Relaxed surfaces of MoS2W2Se4 (R3m)

Miller indices refer to the conventional cell with roughly a = 3.2 Å, c = 55.5 Å. A slab's termination, or an adsorbate's site, needn't be the most stable one. Unless it was free, the lattice is the bulk crystal's, which may come from another functional.

A (0001) slab (1 Mo, 2 S, 4 Se and 2 W atoms), relaxed in r2SCAN+rVV10:
9
Lattice="3.2594 0 0 -1.6297 2.8227 0 0 0 30.8632" pbc="T T F"
Se 0 0 7.37
W 1.63 0.941 9.05
Se 0 0 10.729
S 0 1.882 13.903
Mo 0 0 15.432
S 0 1.882 16.961
Se 0 0 20.134
W 1.63 0.941 21.813
Se 0 0 23.493
